Relaxed structures: CdSiPAs

In CdSiPAs, one Si atom in 10 was replaced by B, Ga or Sn. All runs used one cell of 40 atoms, in which the atoms and the lattice relaxed.

CdSiPAs (I212121), relaxed in r2SCAN+SOC:
{"group": "I2_12_12_1", "cell": {"a": 5.761, "b": 5.84, "c": 10.715}, "sites": [["As", "4a", 0.2119, 0, 0.25], ["Cd", "4c", 0, 0.25, 0.6173], ["P", "4b", 0.25, 0.4517, 0], ["Si", "4c", 0, 0.25, 0.1208]]}

B substituting for Si in CdSiPAs (I212121), 1 in 10, relaxed in r2SCAN:
{"group": "C2", "cell": {"a": 18.164, "b": 10.595, "c": 12.864, "beta": 134.46}, "sites": [["As", "4c", 0.0436, 0.4484, 0.2081], ["As", "4c", 0.0524, 0.9634, 0.1745], ["As", "4c", 0.1432, 0.9497, 0.6054], ["As", "4c", 0.1578, 0.4512, 0.5934], ["As", "4c", 0.2407, 0.4457, 0.0091], ["B", "2a", 0, 0.0825, 0], ["Cd", "2a", 0, 0.5833, 0], ["Cd", "2b", 0, 0.3162, 0.5], ["Cd", "4c", 0.0958, 0.8234, 0.8968], ["Cd", "4c", 0.1021, 0.0813, 0.3961], ["Cd", "4c", 0.1986, 0.3107, 0.2944], ["Cd", "4c", 0.2067, 0.5833, 0.8079], ["P", "4c", 0.0342, 0.6999, 0.6748], ["P", "4c", 0.0684, 0.1981, 0.7286], ["P", "4c", 0.1186, 0.1872, 0.0642], ["P", "4c", 0.1686, 0.7024, 0.1271], ["P", "4c", 0.2276, 0.7041, 0.4671], ["Si", "2b", 0, 0.8207, 0.5], ["Si", "4c", 0.0977, 0.3141, 0.9027], ["Si", "4c", 0.0986, 0.5801, 0.3987], ["Si", "4c", 0.1953, 0.827, 0.2937], ["Si", "4c", 0.2003, 0.0787, 0.7992]]}

B substituting for Si in CdSiPAs (I212121), 1 in 10, relaxed in PBEsol:
{"group": "C2", "cell": {"a": 18.002, "b": 10.61, "c": 12.755, "beta": 134.43}, "sites": [["As", "4c", 0.0445, 0.4483, 0.2074], ["As", "4c", 0.0512, 0.9645, 0.1741], ["As", "4c", 0.1441, 0.9496, 0.6043], ["As", "4c", 0.1571, 0.4511, 0.5942], ["As", "4c", 0.2412, 0.4456, 0.0084], ["B", "2a", 0, 0.0818, 0], ["Cd", "2a", 0, 0.5842, 0], ["Cd", "2b", 0, 0.3154, 0.5], ["Cd", "4c", 0.0956, 0.823, 0.8966], ["Cd", "4c", 0.1022, 0.0824, 0.396], ["Cd", "4c", 0.1986, 0.3095, 0.2944], ["Cd", "4c", 0.2069, 0.5839, 0.8082], ["P", "4c", 0.0359, 0.6999, 0.6771], ["P", "4c", 0.0671, 0.1982, 0.7267], ["P", "4c", 0.119, 0.1861, 0.0656], ["P", "4c", 0.1674, 0.7027, 0.1252], ["P", "4c", 0.2284, 0.7043, 0.4684], ["Si", "2b", 0, 0.821, 0.5], ["Si", "4c", 0.0976, 0.3138, 0.9032], ["Si", "4c", 0.0983, 0.5799, 0.3985], ["Si", "4c", 0.1947, 0.8276, 0.2933], ["Si", "4c", 0.2003, 0.0785, 0.7989]]}

B substituting for Si in CdSiPAs (I212121), 1 in 10, relaxed in r2SCAN+SOC:
{"group": "C2", "cell": {"a": 18.155, "b": 10.595, "c": 12.859, "beta": 134.44}, "sites": [["As", "4c", 0.0437, 0.4484, 0.208], ["As", "4c", 0.0523, 0.9635, 0.1746], ["As", "4c", 0.1432, 0.9497, 0.6054], ["As", "4c", 0.1578, 0.4512, 0.5934], ["As", "4c", 0.2407, 0.4457, 0.0091], ["B", "2a", 0, 0.0823, 0], ["Cd", "2a", 0, 0.5834, 0], ["Cd", "2b", 0, 0.3162, 0.5], ["Cd", "4c", 0.0958, 0.8233, 0.8969], ["Cd", "4c", 0.1021, 0.0814, 0.3962], ["Cd", "4c", 0.1986, 0.3107, 0.2944], ["Cd", "4c", 0.2067, 0.5833, 0.8079], ["P", "4c", 0.0342, 0.6999, 0.6749], ["P", "4c", 0.0684, 0.1982, 0.7286], ["P", "4c", 0.1186, 0.1871, 0.0643], ["P", "4c", 0.1686, 0.7024, 0.127], ["P", "4c", 0.2276, 0.7041, 0.4672], ["Si", "2b", 0, 0.8207, 0.5], ["Si", "4c", 0.0976, 0.3141, 0.9028], ["Si", "4c", 0.0986, 0.58, 0.3986], ["Si", "4c", 0.1953, 0.827, 0.2937], ["Si", "4c", 0.2003, 0.0787, 0.7992]]}

B substituting for Si in CdSiPAs (I212121), 1 in 10, relaxed in HSE06:
{"group": "C2", "cell": {"a": 18.166, "b": 10.595, "c": 12.863, "beta": 134.41}, "sites": [["As", "4c", 0.0436, 0.4483, 0.2081], ["As", "4c", 0.0518, 0.9634, 0.1733], ["As", "4c", 0.143, 0.9497, 0.6055], ["As", "4c", 0.1578, 0.4507, 0.5931], ["As", "4c", 0.2404, 0.4458, 0.0091], ["B", "2a", 0, 0.0837, 0], ["Cd", "2a", 0, 0.583, 0], ["Cd", "2b", 0, 0.3157, 0.5], ["Cd", "4c", 0.0962, 0.8237, 0.8972], ["Cd", "4c", 0.1023, 0.0811, 0.3965], ["Cd", "4c", 0.1988, 0.3115, 0.2947], ["Cd", "4c", 0.2066, 0.5827, 0.8077], ["P", "4c", 0.0342, 0.6999, 0.6747], ["P", "4c", 0.0686, 0.1978, 0.7294], ["P", "4c", 0.1185, 0.1871, 0.0644], ["P", "4c", 0.1687, 0.7025, 0.1273], ["P", "4c", 0.2272, 0.7039, 0.467], ["Si", "2b", 0, 0.8207, 0.5], ["Si", "4c", 0.0976, 0.3143, 0.9029], ["Si", "4c", 0.0981, 0.5802, 0.3982], ["Si", "4c", 0.1951, 0.8272, 0.2937], ["Si", "4c", 0.2004, 0.0789, 0.7992]]}

Ga substituting for Si in CdSiPAs (I212121), 1 in 10, relaxed in r2SCAN:
{"group": "C2", "cell": {"a": 18.281, "b": 10.761, "c": 12.933, "beta": 134.51}, "sites": [["As", "4c", 0.0413, 0.4508, 0.2073], ["As", "4c", 0.0589, 0.9431, 0.1954], ["As", "4c", 0.1412, 0.9515, 0.6073], ["As", "4c", 0.1584, 0.449, 0.5941], ["As", "4c", 0.2448, 0.4526, 0.0067], ["Cd", "2a", 0, 0.5825, 0], ["Cd", "2b", 0, 0.3174, 0.5], ["Cd", "4c", 0.0978, 0.0792, 0.3961], ["Cd", "4c", 0.0994, 0.8144, 0.8991], ["Cd", "4c", 0.2003, 0.3205, 0.2998], ["Cd", "4c", 0.2006, 0.5867, 0.7992], ["Ga", "2a", 0, 0.0808, 0], ["P", "4c", 0.0295, 0.6984, 0.6692], ["P", "4c", 0.0688, 0.2011, 0.7291], ["P", "4c", 0.135, 0.207, 0.0735], ["P", "4c", 0.1701, 0.6986, 0.1304], ["P", "4c", 0.2338, 0.6973, 0.4762], ["Si", "2b", 0, 0.8202, 0.5], ["Si", "4c", 0.1014, 0.5781, 0.4023], ["Si", "4c", 0.1029, 0.3236, 0.9022], ["Si", "4c", 0.1991, 0.0799, 0.8004], ["Si", "4c", 0.2008, 0.8178, 0.3028]]}

Ga substituting for Si in CdSiPAs (I212121), 1 in 10, relaxed in PBEsol:
{"group": "C2", "cell": {"a": 18.129, "b": 10.777, "c": 12.825, "beta": 134.49}, "sites": [["As", "4c", 0.042, 0.4507, 0.2065], ["As", "4c", 0.0578, 0.9433, 0.1955], ["As", "4c", 0.1419, 0.9517, 0.6065], ["As", "4c", 0.1578, 0.4491, 0.5951], ["As", "4c", 0.2456, 0.4524, 0.0059], ["Cd", "2a", 0, 0.5833, 0], ["Cd", "2b", 0, 0.3167, 0.5], ["Cd", "4c", 0.0977, 0.0799, 0.396], ["Cd", "4c", 0.0994, 0.8133, 0.8989], ["Cd", "4c", 0.2003, 0.5875, 0.7991], ["Cd", "4c", 0.2006, 0.3201, 0.3003], ["Ga", "2a", 0, 0.0808, 0], ["P", "4c", 0.0305, 0.6982, 0.6708], ["P", "4c", 0.0676, 0.2012, 0.7273], ["P", "4c", 0.1361, 0.2068, 0.0755], ["P", "4c", 0.1688, 0.6987, 0.1284], ["P", "4c", 0.2352, 0.6973, 0.4781], ["Si", "2b", 0, 0.8204, 0.5], ["Si", "4c", 0.1016, 0.5779, 0.4024], ["Si", "4c", 0.103, 0.3237, 0.9024], ["Si", "4c", 0.1992, 0.0797, 0.8006], ["Si", "4c", 0.2007, 0.818, 0.3027]]}

Ga substituting for Si in CdSiPAs (I212121), 1 in 10, relaxed in r2SCAN+SOC:
{"group": "C2", "cell": {"a": 18.273, "b": 10.762, "c": 12.926, "beta": 134.5}, "sites": [["As", "4c", 0.0413, 0.4508, 0.2073], ["As", "4c", 0.0588, 0.9431, 0.1954], ["As", "4c", 0.1413, 0.9514, 0.6073], ["As", "4c", 0.1583, 0.449, 0.5941], ["As", "4c", 0.2448, 0.4526, 0.0067], ["Cd", "2a", 0, 0.5825, 0], ["Cd", "2b", 0, 0.3173, 0.5], ["Cd", "4c", 0.0978, 0.0792, 0.3961], ["Cd", "4c", 0.0994, 0.8144, 0.8992], ["Cd", "4c", 0.2002, 0.3204, 0.2998], ["Cd", "4c", 0.2005, 0.5868, 0.7992], ["Ga", "2a", 0, 0.0808, 0], ["P", "4c", 0.0296, 0.6985, 0.6693], ["P", "4c", 0.0688, 0.2011, 0.729], ["P", "4c", 0.135, 0.2069, 0.0736], ["P", "4c", 0.17, 0.6986, 0.1303], ["P", "4c", 0.2338, 0.6973, 0.4763], ["Si", "2b", 0, 0.8203, 0.5], ["Si", "4c", 0.1014, 0.5782, 0.4022], ["Si", "4c", 0.1029, 0.3236, 0.9022], ["Si", "4c", 0.1991, 0.0799, 0.8004], ["Si", "4c", 0.2008, 0.8178, 0.3029]]}

Ga substituting for Si in CdSiPAs (I212121), 1 in 10, relaxed in HSE06:
{"group": "C2", "cell": {"a": 18.282, "b": 10.763, "c": 12.933, "beta": 134.42}, "sites": [["As", "4c", 0.041, 0.4508, 0.2071], ["As", "4c", 0.059, 0.9424, 0.1957], ["As", "4c", 0.1413, 0.9513, 0.6078], ["As", "4c", 0.1581, 0.4488, 0.5935], ["As", "4c", 0.2445, 0.4528, 0.0066], ["Cd", "2a", 0, 0.5826, 0], ["Cd", "2b", 0, 0.317, 0.5], ["Cd", "4c", 0.098, 0.0784, 0.3964], ["Cd", "4c", 0.0998, 0.8148, 0.9], ["Cd", "4c", 0.2001, 0.5867, 0.7985], ["Cd", "4c", 0.2003, 0.321, 0.3], ["Ga", "2a", 0, 0.0812, 0], ["P", "4c", 0.0293, 0.6987, 0.6691], ["P", "4c", 0.0689, 0.2007, 0.7293], ["P", "4c", 0.1353, 0.2071, 0.0736], ["P", "4c", 0.1704, 0.6986, 0.131], ["P", "4c", 0.2338, 0.6971, 0.4762], ["Si", "2b", 0, 0.8206, 0.5], ["Si", "4c", 0.1014, 0.5785, 0.4021], ["Si", "4c", 0.1029, 0.3237, 0.9017], ["Si", "4c", 0.1992, 0.0801, 0.8005], ["Si", "4c", 0.2009, 0.8179, 0.3032]]}

Sn substituting for Si in CdSiPAs (I212121), 1 in 10, relaxed in r2SCAN:
{"group": "C2", "cell": {"a": 18.32, "b": 10.832, "c": 12.963, "beta": 134.46}, "sites": [["As", "4c", 0.0407, 0.452, 0.2073], ["As", "4c", 0.0605, 0.9344, 0.2067], ["As", "4c", 0.1406, 0.9517, 0.608], ["As", "4c", 0.1584, 0.4484, 0.5932], ["As", "4c", 0.245, 0.4543, 0.006], ["Cd", "2a", 0, 0.5823, 0], ["Cd", "2b", 0, 0.318, 0.5], ["Cd", "4c", 0.0974, 0.0816, 0.3995], ["Cd", "4c", 0.1033, 0.8098, 0.902], ["Cd", "4c", 0.1973, 0.5854, 0.7954], ["Cd", "4c", 0.2016, 0.3252, 0.3046], ["P", "4c", 0.0282, 0.6986, 0.6673], ["P", "4c", 0.0697, 0.2021, 0.7298], ["P", "4c", 0.1421, 0.215, 0.0794], ["P", "4c", 0.1707, 0.6972, 0.1318], ["P", "4c", 0.2346, 0.6957, 0.4771], ["Si", "2b", 0, 0.8207, 0.5], ["Si", "4c", 0.1016, 0.5782, 0.4026], ["Si", "4c", 0.1036, 0.3265, 0.9006], ["Si", "4c", 0.1989, 0.0796, 0.8003], ["Si", "4c", 0.2031, 0.8151, 0.3058], ["Sn", "2a", 0, 0.0773, 0]]}

Sn substituting for Si in CdSiPAs (I212121), 1 in 10, relaxed in PBEsol:
{"group": "C2", "cell": {"a": 18.169, "b": 10.847, "c": 12.855, "beta": 134.43}, "sites": [["As", "4c", 0.0414, 0.4519, 0.2065], ["As", "4c", 0.0596, 0.9343, 0.2077], ["As", "4c", 0.1412, 0.9519, 0.6072], ["As", "4c", 0.1576, 0.4485, 0.5941], ["As", "4c", 0.2458, 0.4541, 0.0052], ["Cd", "2a", 0, 0.5831, 0], ["Cd", "2b", 0, 0.317, 0.5], ["Cd", "4c", 0.0973, 0.0826, 0.3995], ["Cd", "4c", 0.1035, 0.8088, 0.9023], ["Cd", "4c", 0.1972, 0.5862, 0.7954], ["Cd", "4c", 0.2017, 0.3247, 0.3049], ["P", "4c", 0.0292, 0.6985, 0.6689], ["P", "4c", 0.0686, 0.2021, 0.7282], ["P", "4c", 0.1433, 0.215, 0.0816], ["P", "4c", 0.1694, 0.6971, 0.1299], ["P", "4c", 0.2359, 0.6959, 0.4789], ["Si", "2b", 0, 0.8209, 0.5], ["Si", "4c", 0.1018, 0.5781, 0.4027], ["Si", "4c", 0.1035, 0.3266, 0.9006], ["Si", "4c", 0.199, 0.0794, 0.8006], ["Si", "4c", 0.2031, 0.8154, 0.3057], ["Sn", "2a", 0, 0.0769, 0]]}

Sn substituting for Si in CdSiPAs (I212121), 1 in 10, relaxed in r2SCAN+SOC:
{"group": "C2", "cell": {"a": 18.313, "b": 10.833, "c": 12.958, "beta": 134.46}, "sites": [["As", "4c", 0.0407, 0.4519, 0.2073], ["As", "4c", 0.0605, 0.9345, 0.2067], ["As", "4c", 0.1406, 0.9518, 0.608], ["As", "4c", 0.1583, 0.4483, 0.5932], ["As", "4c", 0.245, 0.4543, 0.006], ["Cd", "2a", 0, 0.5823, 0], ["Cd", "2b", 0, 0.3178, 0.5], ["Cd", "4c", 0.0974, 0.0817, 0.3996], ["Cd", "4c", 0.1033, 0.8099, 0.902], ["Cd", "4c", 0.1973, 0.5853, 0.7954], ["Cd", "4c", 0.2016, 0.3253, 0.3046], ["P", "4c", 0.0282, 0.6986, 0.6674], ["P", "4c", 0.0697, 0.2021, 0.7298], ["P", "4c", 0.1421, 0.2149, 0.0795], ["P", "4c", 0.1706, 0.6972, 0.1317], ["P", "4c", 0.2347, 0.6958, 0.4772], ["Si", "2b", 0, 0.8207, 0.5], ["Si", "4c", 0.1016, 0.5782, 0.4026], ["Si", "4c", 0.1035, 0.3265, 0.9006], ["Si", "4c", 0.1989, 0.0796, 0.8004], ["Si", "4c", 0.2031, 0.8151, 0.3058], ["Sn", "2a", 0, 0.0773, 0]]}

Sn substituting for Si in CdSiPAs (I212121), 1 in 10, relaxed in HSE06:
{"group": "C2", "cell": {"a": 18.322, "b": 10.839, "c": 12.965, "beta": 134.46}, "sites": [["As", "4c", 0.0407, 0.4519, 0.2074], ["As", "4c", 0.0607, 0.9348, 0.2064], ["As", "4c", 0.1405, 0.9518, 0.6082], ["As", "4c", 0.1584, 0.4484, 0.593], ["As", "4c", 0.2447, 0.4542, 0.0061], ["Cd", "2a", 0, 0.5819, 0], ["Cd", "2b", 0, 0.3182, 0.5], ["Cd", "4c", 0.0976, 0.0812, 0.3997], ["Cd", "4c", 0.1031, 0.8105, 0.9019], ["Cd", "4c", 0.1973, 0.5849, 0.7955], ["Cd", "4c", 0.2017, 0.3254, 0.3044], ["P", "4c", 0.0281, 0.6986, 0.6672], ["P", "4c", 0.0698, 0.202, 0.73], ["P", "4c", 0.1418, 0.2145, 0.0791], ["P", "4c", 0.1708, 0.6973, 0.1318], ["P", "4c", 0.2344, 0.6959, 0.4768], ["Si", "2b", 0, 0.8205, 0.5], ["Si", "4c", 0.1016, 0.5784, 0.4025], ["Si", "4c", 0.1034, 0.3262, 0.9005], ["Si", "4c", 0.1989, 0.0799, 0.8004], ["Si", "4c", 0.2031, 0.815, 0.3057], ["Sn", "2a", 0, 0.0776, 0]]}
